Relaxed surfaces of NbMo (Cmmm)

Miller indices refer to the conventional cell with roughly a = 3.2 Å, b = 4.6 Å, c = 4.5 Å. A slab's termination, or an adsorbate's site, needn't be the most stable one. Unless it was free, the lattice is the bulk crystal's, which may come from another functional.

A (010) slab (7 Mo and 7 Nb atoms), relaxed in r2SCAN:
14
Lattice="3.2202 0 0 0 4.5071 0 0 0 28.5623" pbc="T T F"
Nb 0 0 7.363
Mo 1.61 2.254 7.525
Nb 1.61 0 9.667
Mo 0 2.254 9.674
Nb 0 0 11.979
Mo 1.61 2.254 11.982
Nb 1.61 0 14.281
Mo 0 2.254 14.281
Nb 0 0 16.583
Mo 1.61 2.254 16.58
Nb 1.61 0 18.896
Mo 0 2.254 18.888
Mo 1.61 2.254 21.037
Nb 0 0 21.199

A (111) slab (7 Mo and 7 Nb atoms), relaxed in r2SCAN:
14
Lattice="2.8052 0 0 0.9568 5.2218 0 0 0 28.4361" pbc="T T F"
Nb 0.968 1.356 7.407
Mo 2.814 3.919 7.506
Mo 1.885 2.606 9.648
Nb 2.792 0.01 9.661
Mo 0.917 1.277 11.943
Nb 2.807 3.89 11.946
Nb 1.848 2.559 14.218
Mo 3.729 5.17 14.218
Nb 0.89 1.227 16.49
Mo 2.78 3.84 16.493
Mo 1.812 2.511 18.788
Nb 3.71 5.107 18.775
Mo 0.883 1.198 20.93
Nb 2.728 3.761 21.029

A (001) slab (3 Mo and 3 Nb atoms), relaxed in r2SCAN with the first 2 atoms held:
6
Lattice="2.8052 0 0 -0.9568 2.6369 0 0 0 26.0479" pbc="T T F"
Mo 0.924 1.318 11.897
Nb 0 0 14.151
Mo 0.924 1.318 7.462
Nb 0 0 9.626
Mo 0.924 1.318 16.424
Nb 0 0 18.599

A (110) slab (6 Mo and 6 Nb atoms), relaxed in r2SCAN with the first 4 atoms held:
12
Lattice="2.8052 0 0 0 4.5071 0 0 0 29.2831" pbc="T T F"
Mo 1.816 2.254 12.664
Nb 2.74 0 13.982
Mo 0.859 2.254 15.301
Nb 1.783 0 16.619
Mo 0.8 2.254 7.628
Nb 1.816 0 8.663
Mo 2.787 2.254 9.993
Nb 0.897 0 11.341
Mo 2.724 2.254 17.929
Nb 0.843 0 19.264
Mo 1.783 2.254 20.547
Nb 2.728 0 21.773

A (131) slab (12 Mo and 12 Nb atoms), relaxed in r2SCAN:
24
Lattice="5.3088 0 0 -2.4589 4.75 0 0 0 29.3233" pbc="T T F"
Nb -2.411 4.679 7.499
Mo 1.308 2.323 7.649
Nb 3.798 1.979 8.663
Mo -0.068 4.348 8.741
Mo 0.906 1.599 10.014
Nb 2.352 3.982 10.025
Nb 3.325 1.193 11.359
Mo -0.58 3.566 11.358
Mo 0.412 0.797 12.69
Nb 1.831 3.172 12.67
Nb 2.815 0.405 14
Mo -1.069 2.781 14.015
Mo 5.218 0.009 15.309
Nb 1.334 2.385 15.323
Mo 3.736 1.993 16.634
Nb -0.142 4.368 16.653
Nb 0.824 1.596 17.964
Mo 2.269 3.974 17.966
Mo 3.242 1.191 19.309
Nb -0.662 3.558 19.298
Mo 1.758 3.192 20.582
Nb 0.35 0.811 20.661
Mo 2.841 0.467 21.674
Nb -1.208 2.86 21.825

A (112) slab (18 Mo and 18 Nb atoms), relaxed in r2SCAN:
36
Lattice="2.8052 0 0 1.0221 13.8748 0 0 0 30.1985" pbc="T T F"
Mo 2.891 13.401 7.653
Nb 0.977 2.008 8.299
Nb 2.962 9.099 8.369
Mo 2.854 4.386 9.146
Mo 1.979 11.44 9.132
Nb 1.907 6.904 9.873
Nb 2.769 0.012 10.007
Mo 1.886 2.478 10.812
Mo 0.978 9.384 10.784
Nb 0.967 4.947 11.633
Nb 2.882 11.86 11.714
Mo 2.837 7.396 12.488
Mo 0.916 0.46 12.564
Nb 2.806 2.945 13.382
Nb 1.912 9.846 13.397
Mo 1.883 5.412 14.218
Mo 0.994 12.319 14.258
Nb 1.848 0.924 15.099
Nb 0.957 7.861 15.099
Mo 0.92 3.403 15.941
Mo 2.836 10.31 15.98
Nb 2.807 5.876 16.802
Nb 1.913 12.777 16.816
Mo 2.78 1.387 17.634
Mo 1.882 8.327 17.711
Nb 1.837 3.862 18.485
Nb 0.947 10.775 18.566
Mo 0.936 6.338 19.414
Mo 2.833 13.244 19.387
Nb 0.928 1.835 20.192
Nb 2.812 8.818 20.325
Mo 2.74 4.282 21.067
Mo 1.865 11.336 21.052
Nb 1.757 6.624 21.829
Nb 3.742 13.714 21.899
Mo 1.827 2.321 22.546

A (101) slab (12 Mo and 12 Nb atoms), relaxed in r2SCAN:
24
Lattice="4.5941 0 0 0 5.5393 0 0 0 29.1909" pbc="T T F"
Nb 0 0.157 7.516
Mo 0 2.731 7.603
Mo 2.297 1.823 8.7
Nb 2.297 4.637 8.68
Mo 0 0.886 10.014
Nb 0 3.661 9.983
Nb 2.297 2.743 11.329
Mo 2.297 5.507 11.31
Nb 0 1.793 12.634
Mo 0 4.562 12.634
Nb 2.297 0.858 13.945
Mo 2.297 3.628 13.941
Mo 0 2.694 15.25
Nb 0 5.463 15.246
Mo 2.297 1.76 16.557
Nb 2.297 4.528 16.557
Mo 0 0.814 17.881
Nb 0 3.579 17.861
Nb 2.297 2.661 19.208
Mo 2.297 5.436 19.177
Nb 0 1.685 20.511
Mo 0 4.499 20.491
Mo 2.297 3.591 21.588
Nb 2.297 0.625 21.675
